Relaxed structures: ScZrN2

Films of ScZrN2 with (110) faces were cut to different thicknesses. Each has the bulk's composition, and bare surfaces. Indices refer to the conventional cell of the ordered crystal (P4/mmm). On the cubic axes of the simpler crystal in which Sc and Zr aren't told apart, (110) is of the type {100}. The in-plane lattice was held at the bulk's, and all atoms relaxed.

ScZrN2 (P4/mmm), relaxed in r2SCAN+SOC:
{"group": "P4/mmm", "cell": {"a": 3.213, "c": 4.53}, "sites": [["N", "1b", 0, 0, 0.5], ["N", "1c", 0.5, 0.5, 0], ["Sc", "1a", 0, 0, 0], ["Zr", "1d", 0.5, 0.5, 0.5]]}

The (110) surface of ScZrN2 (P4/mmm), 4.5 Å film, relaxed in r2SCAN:
8
Lattice="4.5302 0 0 0 4.5437 0 0 0 15.2553" pbc="T T F"
N 0 0 6.52
Sc 0 2.272 6.543
N 2.265 2.272 6.477
Zr 2.265 0 6.585
Sc 0 0 8.712
N 0 2.272 8.735
Zr 2.265 2.272 8.67
N 2.265 0 8.778

The (110) surface of ScZrN2 (P4/mmm), 4.5 Å film, relaxed in PBEsol:
8
Lattice="4.499 0 0 0 4.5107 0 0 0 15.2553" pbc="T T F"
N 0 0 6.518
N 2.25 2.255 6.479
Zr 2.25 0 6.594
Sc 0 2.255 6.555
Sc 0 0 8.7
N 0 2.255 8.737
Zr 2.25 2.255 8.661
N 2.25 0 8.776

The (110) surface of ScZrN2 (P4/mmm), 4.5 Å film, relaxed in r2SCAN+SOC:
8
Lattice="4.5304 0 0 0 4.5436 0 0 0 15.2553" pbc="T T F"
N 0 0 6.52
Sc 0 2.272 6.543
N 2.265 2.272 6.477
Zr 2.265 0 6.585
Sc 0 0 8.712
N 0 2.272 8.735
Zr 2.265 2.272 8.67
N 2.265 0 8.778

The (110) surface of ScZrN2 (P4/mmm), 6.8 Å film, relaxed in r2SCAN:
12
Lattice="4.5302 0 0 0 4.5437 0 0 0 17.5107" pbc="T T F"
N 0 0 6.498
N 2.265 2.272 6.456
Zr 2.265 0 6.6
Sc 0 2.272 6.553
Sc 0 0 8.755
N 2.265 0 8.755
N 0 2.272 8.755
Zr 2.265 2.272 8.755
Zr 2.265 0 10.911
N 0 0 11.012
Sc 0 2.272 10.957
N 2.265 2.272 11.054

The (110) surface of ScZrN2 (P4/mmm), 6.8 Å film, relaxed in PBEsol:
12
Lattice="4.499 0 0 0 4.5107 0 0 0 17.5107" pbc="T T F"
N 0 0 6.51
N 2.25 2.255 6.472
Zr 2.25 0 6.615
Sc 0 2.255 6.573
Sc 0 0 8.755
N 2.25 0 8.755
N 0 2.255 8.755
Zr 2.25 2.255 8.755
Zr 2.25 0 10.895
Sc 0 2.255 10.937
N 0 0 11.001
N 2.25 2.255 11.039

The (110) surface of ScZrN2 (P4/mmm), 6.8 Å film, relaxed in r2SCAN+SOC:
12
Lattice="4.5304 0 0 0 4.5436 0 0 0 17.5107" pbc="T T F"
N 0 0 6.498
N 2.265 2.272 6.456
Zr 2.265 0 6.6
Sc 0 2.272 6.553
Sc 0 0 8.755
N 2.265 0 8.755
N 0 2.272 8.755
Zr 2.265 2.272 8.755
Zr 2.265 0 10.911
N 0 0 11.012
Sc 0 2.272 10.957
N 2.265 2.272 11.054

The (110) surface of ScZrN2 (P4/mmm), 9.0 Å film, relaxed in r2SCAN:
16
Lattice="4.5302 0 0 0 4.5437 0 0 0 19.766" pbc="T T F"
N 0 0 6.506
N 2.265 2.272 6.47
Zr 2.265 0 6.587
Sc 0 2.272 6.563
N 2.265 0 8.675
N 0 2.272 8.714
Sc 0 0 8.777
Zr 2.265 2.272 8.8
Zr 2.265 0 10.966
Sc 0 2.272 10.989
N 0 0 11.052
N 2.265 2.272 11.091
Sc 0 0 13.203
Zr 2.265 2.272 13.179
N 2.265 0 13.296
N 0 2.272 13.26

The (110) surface of ScZrN2 (P4/mmm), 9.0 Å film, relaxed in PBEsol:
16
Lattice="4.499 0 0 0 4.5107 0 0 0 19.766" pbc="T T F"
N 0 0 6.526
N 2.25 2.255 6.491
Zr 2.25 0 6.611
Sc 0 2.255 6.588
N 2.25 0 8.691
N 0 2.255 8.722
Sc 0 0 8.785
Zr 2.25 2.255 8.805
N 0 0 11.044
Zr 2.25 0 10.961
Sc 0 2.255 10.981
N 2.25 2.255 11.075
Sc 0 0 13.178
N 0 2.255 13.24
Zr 2.25 2.255 13.155
N 2.25 0 13.275

The (110) surface of ScZrN2 (P4/mmm), 9.0 Å film, relaxed in r2SCAN+SOC:
16
Lattice="4.5304 0 0 0 4.5436 0 0 0 19.766" pbc="T T F"
N 0 0 6.506
N 2.265 2.272 6.47
Zr 2.265 0 6.588
Sc 0 2.272 6.563
N 2.265 0 8.676
N 0 2.272 8.714
Sc 0 0 8.777
Zr 2.265 2.272 8.801
Zr 2.265 0 10.965
Sc 0 2.272 10.989
N 0 0 11.052
N 2.265 2.272 11.09
Sc 0 0 13.203
Zr 2.265 2.272 13.178
N 2.265 0 13.296
N 0 2.272 13.26

The (110) surface of ScZrN2 (P4/mmm), 11.3 Å film, relaxed in r2SCAN:
20
Lattice="4.5302 0 0 0 4.5437 0 0 0 22.0213" pbc="T T F"
N 0 0 6.5
Sc 0 2.272 6.55
N 2.265 2.272 6.459
Zr 2.265 0 6.575
N 2.265 0 8.701
N 0 2.272 8.724
Sc 0 0 8.77
Zr 2.265 2.272 8.775
N 0 0 11.011
Zr 2.265 0 11.011
Sc 0 2.272 11.011
N 2.265 2.272 11.011
Zr 2.265 2.272 13.246
Sc 0 0 13.252
N 2.265 0 13.321
N 0 2.272 13.297
Zr 2.265 0 15.446
N 0 0 15.521
Sc 0 2.272 15.471
N 2.265 2.272 15.562

The (110) surface of ScZrN2 (P4/mmm), 11.3 Å film, relaxed in PBEsol:
20
Lattice="4.499 0 0 0 4.5107 0 0 0 22.0213" pbc="T T F"
N 0 0 6.527
N 2.25 2.255 6.49
Zr 2.25 0 6.607
Sc 0 2.255 6.585
N 2.25 0 8.719
N 0 2.255 8.741
Sc 0 0 8.787
Zr 2.25 2.255 8.791
N 0 0 11.011
Zr 2.25 0 11.011
Sc 0 2.255 11.011
N 2.25 2.255 11.011
Sc 0 0 13.234
Zr 2.25 2.255 13.23
N 2.25 0 13.302
N 0 2.255 13.281
Zr 2.25 0 15.415
Sc 0 2.255 15.436
N 0 0 15.495
N 2.25 2.255 15.532

The (110) surface of ScZrN2 (P4/mmm), 11.3 Å film, relaxed in r2SCAN+SOC:
20
Lattice="4.5304 0 0 0 4.5436 0 0 0 22.0213" pbc="T T F"
N 0 0 6.5
Sc 0 2.272 6.55
N 2.265 2.272 6.459
Zr 2.265 0 6.575
N 2.265 0 8.701
N 0 2.272 8.724
Sc 0 0 8.77
Zr 2.265 2.272 8.775
N 0 0 11.011
Zr 2.265 0 11.011
Sc 0 2.272 11.011
N 2.265 2.272 11.011
Zr 2.265 2.272 13.246
Sc 0 0 13.252
N 2.265 0 13.321
N 0 2.272 13.297
Zr 2.265 0 15.446
N 0 0 15.521
Sc 0 2.272 15.472
N 2.265 2.272 15.562
